Relaxed point defects in FeSn3 (Cmce)

Each is one defect in a periodic cell, named by the atoms that it adds and removes. Nearby atoms may have rearranged, and its site needn't be the most stable one. Unless it was free, the lattice is the bulk crystal's, which may come from another functional.

One Fe vacancy (Fe15Sn48, net moment 34 μB), relaxed in r2SCAN:
63
Lattice="8.825 -3.2169 -6.4367 8.825 -3.2169 6.4367 -26.4749 -3.2169 0" pbc="T T T"
Sn -8.822 -5.434 -5.431
Sn 2.895 -4.764 -4.902
Sn -2.901 -4.747 -4.931
Sn -5.924 -4.752 -4.726
Sn -11.713 -4.732 -4.718
Sn -17.668 -5.451 -4.342
Sn 0.002 -5.42 -4.227
Fe -7.558 -6.477 -3.177
Fe -10.099 -6.429 -3.22
Fe -1.275 -3.217 -3.22
Fe 1.265 -3.172 -3.176
Sn -8.81 -4.244 -2.205
Sn 8.819 -4.205 -2.225
Sn -11.758 -8.112 -1.724
Sn -20.543 -4.922 -1.734
Sn -14.724 -4.886 -1.681
Sn -2.894 -4.898 -1.707
Sn 2.913 -4.875 -1.693
Sn -5.902 -8.137 -1.612
Sn -11.714 -4.911 -1.5
Sn -5.902 -4.906 -1.517
Sn 5.925 -4.914 -1.507
Sn 11.724 -4.889 -1.526
Sn -2.931 -1.696 -1.52
Sn 2.919 -1.591 -1.484
Sn -8.846 -7.555 -0.981
Sn -17.647 -4.242 -1.031
Sn 0.002 -4.213 -0.987
Fe -16.374 -6.431 0.001
Fe -1.271 -6.428 0.002
Fe 1.279 -6.441 0.001
Fe 16.211 -6.432 0
Fe -10.085 -3.218 -0.002
Fe -7.538 -3.215 0
Fe 7.549 -3.217 -0.002
Sn -8.818 -5.436 0.988
Sn 8.831 -5.408 1.028
Sn -0.025 -2.095 0.98
Sn -5.903 -8.062 1.488
Sn -11.749 -7.94 1.513
Sn -20.537 -4.759 1.526
Sn -14.738 -4.755 1.528
Sn 2.917 -4.751 1.513
Sn -2.895 -4.729 1.503
Sn 2.921 -1.517 1.605
Sn -5.907 -4.78 1.697
Sn 11.738 -4.756 1.687
Sn -11.723 -4.744 1.701
Sn 5.926 -4.743 1.722
Sn -2.93 -1.529 1.734
Sn -17.649 -5.444 2.224
Sn 0.009 -5.407 2.205
Fe -7.56 -6.48 3.179
Fe -10.101 -6.431 3.218
Fe -1.272 -3.219 3.224
Fe 1.267 -3.171 3.171
Sn -8.815 -4.232 4.229
Sn 8.803 -4.196 4.342
Sn -2.894 -4.91 4.729
Sn 2.891 -4.906 4.716
Sn -11.709 -4.892 4.913
Sn -5.914 -4.889 4.904
Sn 0.008 -4.217 5.43

One Sn vacancy (Fe16Sn47, net moment 38.3 μB), relaxed in r2SCAN:
63
Lattice="8.825 -3.2169 -6.4367 8.825 -3.2169 6.4367 -26.4749 -3.2169 0" pbc="T T T"
Sn -8.871 -5.479 -5.463
Sn 2.911 -4.781 -4.901
Sn -2.912 -4.748 -4.9
Sn -11.793 -4.77 -4.747
Sn -5.943 -4.752 -4.735
Sn 0.007 -5.43 -4.208
Fe -10.129 -6.45 -3.193
Fe -7.571 -6.446 -3.198
Fe -1.232 -3.211 -3.217
Fe 1.316 -3.2 -3.219
Sn 8.832 -3.957 -2.488
Sn -8.822 -4.255 -2.172
Sn -11.791 -8.134 -1.685
Sn -5.94 -8.093 -1.666
Sn -2.889 -4.889 -1.701
Sn 2.962 -4.899 -1.672
Sn -14.71 -4.772 -1.687
Sn -20.594 -4.913 -1.642
Sn -11.713 -4.93 -1.469
Sn -5.901 -4.904 -1.516
Sn 6.002 -4.898 -1.497
Sn 11.666 -4.88 -1.523
Sn -2.888 -1.678 -1.5
Sn 2.878 -1.667 -1.478
Sn -17.649 -4.229 -1.269
Sn 0.03 -4.236 -0.998
Sn -8.866 -7.474 -0.939
Fe -16.353 -6.379 -0.056
Fe 1.246 -6.473 -0.013
Fe -1.298 -6.43 0.027
Fe -10.079 -3.23 0.021
Fe 7.582 -3.207 -0.014
Fe 16.388 -6.426 0.055
Fe -7.551 -3.294 0.065
Fe -25.229 -3.166 0.097
Sn 8.856 -5.39 0.985
Sn -0.001 -2.164 1.042
Sn -8.791 -5.516 1.213
Sn -20.559 -4.764 1.534
Sn -2.863 -4.737 1.531
Sn 2.908 -4.741 1.519
Sn -11.684 -8.038 1.562
Sn -14.74 -4.748 1.566
Sn -6.078 -7.943 1.725
Sn -11.754 -4.709 1.67
Sn 5.936 -4.743 1.717
Sn 11.758 -4.727 1.7
Sn -2.908 -1.54 1.731
Sn 2.914 -1.525 1.72
Sn -5.867 -4.804 1.759
Fe -8.912 -8.33 1.895
Sn -17.646 -5.414 2.172
Sn 0.016 -5.435 2.238
Fe -10.337 -6.429 3.223
Fe -1.262 -3.197 3.238
Fe 1.277 -3.211 3.228
Sn -8.866 -4.3 4.228
Sn 8.828 -4.211 4.219
Sn -2.875 -4.897 4.764
Sn 2.903 -4.899 4.762
Sn -5.906 -4.896 4.851
Sn -11.786 -4.871 4.96
Sn 0.016 -4.219 5.428
